Relaxed structures: C2/m Al2O3(100) on Pm-3m UO3(100)

2 cells of Al2O3(100) on 2 of UO3(100), with [010] along [011]; the film is strained by +4.1% and +0.6% in the plane and −2.6% along its normal. The learned potential PET-MAD placed the film on the substrate, for up to three pairs of terminations. DFT then relaxed up to 6 Å on each side of the interface, with the rest of the substrate held and the rest of the film rigid, and the same atoms of each slab alone.

The interface (32 Al, 78 O and 10 U atoms), relaxed in r2SCAN+rVV10:
120
Lattice="4.1305 4.1305 0 -4.1305 4.1305 0 0 0 56" pbc="T T F"
O -4.093 4.109 6.746
U 4.094 4.108 8.528
O 1.879 4.49 8.473
O -0.429 6.019 8.521
O 0.348 2.189 8.56
O -1.961 3.721 8.616
U -0.039 4.107 8.605
O 4.051 4.109 10.432
O 0.026 4.147 10.787
U 0 0 12.729
O 0 2.065 12.729
O -2.065 4.13 12.729
U 0 4.131 12.729
O 2.065 4.13 12.729
O 0 6.196 12.729
O 0 0 14.795
O 0 4.131 14.795
U 0 0 16.86
O 0 2.065 16.86
O -2.065 4.13 16.86
U 0 4.131 16.86
O 2.065 4.13 16.86
O 0 6.196 16.86
O 0 0 18.925
O 0 4.131 18.925
U 0 0 20.99
O 0 2.065 20.99
O -2.065 4.13 20.99
U 0 4.131 20.99
O 2.065 4.13 20.99
O 0 6.196 20.99
O 4.093 4.15 22.974
O 0.045 4.128 23.17
U -0.005 4.166 25.11
O -2.188 4.432 25.066
O 0.279 6.329 25.123
U 0.003 0.031 25.157
O -0.259 1.997 25.175
O 2.189 3.902 25.223
O -0.121 4.227 26.921
O -2.18 4.145 28.738
O -0.059 6.263 28.749
O -0.37 2.335 28.798
O 1.752 4.458 28.805
Al -0.209 4.297 28.896
Al 1.852 6.363 29.038
Al 0.818 1.189 29.552
Al 2.897 3.267 29.554
O 1.869 2.214 30.526
O 3.938 4.279 30.554
O -0.238 4.322 30.761
O 1.826 6.391 30.833
Al -1.23 3.273 31.764
Al 0.811 5.316 31.762
Al 1.795 2.289 32.393
Al 3.855 4.36 32.398
O -0.089 2.119 32.483
O 1.966 4.174 32.482
O -2.388 4.417 32.57
O -0.334 6.47 32.569
O 1.911 2.175 34.305
O 3.976 4.241 34.305
O -0.379 4.456 34.41
O 1.686 6.521 34.41
Al -2.271 4.282 34.469
Al -0.206 6.348 34.469
Al 0.768 3.307 35.151
Al 2.833 5.372 35.151
O -0.223 2.233 36.121
O 1.842 4.299 36.121
O -2.349 4.367 36.31
O -0.284 6.432 36.31
Al -1.276 5.359 37.281
Al 0.789 7.425 37.281
Al -0.304 2.316 37.962
O -0.13 4.21 38.021
Al 1.762 4.381 37.962
O 1.936 6.275 38.021
O 1.714 2.363 38.126
O 3.78 4.428 38.126
O -0.172 2.192 39.86
O 1.894 4.258 39.86
Al 1.843 2.234 40.024
Al 3.908 4.299 40.024
O -2.461 4.473 39.965
O -0.396 6.538 39.965
Al -1.314 3.324 40.706
Al 0.751 5.389 40.706
O -0.24 4.316 41.676
O 1.826 6.381 41.676
O 1.764 2.318 41.865
O 3.83 4.384 41.865
Al 0.772 1.246 42.836
Al 2.837 3.311 42.836
Al -0.32 4.398 43.518
Al 1.745 6.463 43.518
O -2.212 4.226 43.577
O -0.146 6.292 43.577
O -0.368 2.38 43.682
O 1.698 4.445 43.682
O -0.194 4.277 45.41
O 1.871 6.342 45.41
O 1.632 2.449 45.49
O 3.697 4.515 45.49
Al -0.251 2.266 45.602
Al 1.814 4.332 45.602
Al -1.35 5.429 46.196
Al 0.715 7.494 46.196
O -2.356 4.371 47.152
O -0.291 6.436 47.152
O -0.322 2.333 47.468
O 1.743 4.399 47.468
Al 0.721 3.356 48.467
Al 2.787 5.421 48.467
Al -2.37 4.383 48.963
Al -0.305 6.448 48.963
O 1.905 2.172 49.202
O 3.97 4.237 49.202
O -0.457 4.534 49.221
O 1.608 6.599 49.221

The strained slab of C2/m Al2O3(100) alone (32 Al and 48 O atoms), relaxed in r2SCAN+rVV10:
80
Lattice="4.1305 4.1305 0 -4.1305 4.1305 0 0 0 33.6" pbc="T T F"
O -0.383 2.392 6.596
O -2.155 4.165 6.577
O 1.682 4.458 6.596
O -0.09 6.229 6.577
Al -0.239 4.314 6.83
Al 1.826 6.379 6.83
Al 0.799 1.21 7.328
Al 2.865 3.275 7.328
O 1.842 2.233 8.328
O 3.906 4.298 8.328
O -0.254 4.329 8.64
O 1.812 6.394 8.64
Al -1.26 3.269 9.598
Al 0.806 5.335 9.598
Al 1.774 2.301 10.194
Al 3.84 4.366 10.194
O -0.109 2.119 10.297
O 1.957 4.184 10.297
O -2.416 4.425 10.378
O -0.351 6.49 10.378
O 1.889 2.19 12.112
O 3.955 4.255 12.112
O -0.4 4.47 12.217
O 1.665 6.535 12.217
Al -2.292 4.296 12.275
Al -0.227 6.362 12.275
Al 0.747 3.322 12.957
Al 2.812 5.387 12.957
O -0.244 2.248 13.928
O 1.821 4.313 13.928
O -2.371 4.381 14.116
O -0.305 6.447 14.116
Al -1.298 5.374 15.088
Al 0.768 7.439 15.088
Al -0.325 2.33 15.769
O -0.151 4.224 15.828
Al 1.741 4.396 15.769
O 1.914 6.289 15.828
O 1.693 2.377 15.933
O 3.759 4.442 15.933
O -0.193 2.207 17.667
O 1.873 4.272 17.667
Al 1.821 2.248 17.831
Al 3.887 4.313 17.831
O -2.482 4.487 17.772
O -0.417 6.552 17.772
Al -1.335 3.338 18.513
Al 0.73 5.404 18.513
O -0.261 4.33 19.483
O 1.804 6.395 19.483
O 1.743 2.333 19.672
O 3.808 4.398 19.672
Al 0.751 1.26 20.643
Al 2.816 3.325 20.643
Al -0.341 4.412 21.324
Al 1.724 6.478 21.324
O -2.233 4.24 21.383
O -0.168 6.306 21.383
O -0.389 2.394 21.488
O 1.677 4.459 21.488
O -0.215 4.291 23.217
O 1.85 6.356 23.217
O 1.611 2.464 23.296
O 3.676 4.529 23.296
Al -0.273 2.28 23.408
Al 1.793 4.346 23.408
Al -1.371 5.444 24.003
Al 0.694 7.509 24.003
O -2.377 4.385 24.959
O -0.312 6.45 24.959
O -0.343 2.348 25.275
O 1.722 4.413 25.275
Al 0.7 3.37 26.274
Al 2.765 5.435 26.274
Al -2.392 4.397 26.77
Al -0.326 6.462 26.77
O 1.884 2.187 27.009
O 3.949 4.252 27.009
O -0.478 4.548 27.027
O 1.587 6.613 27.027
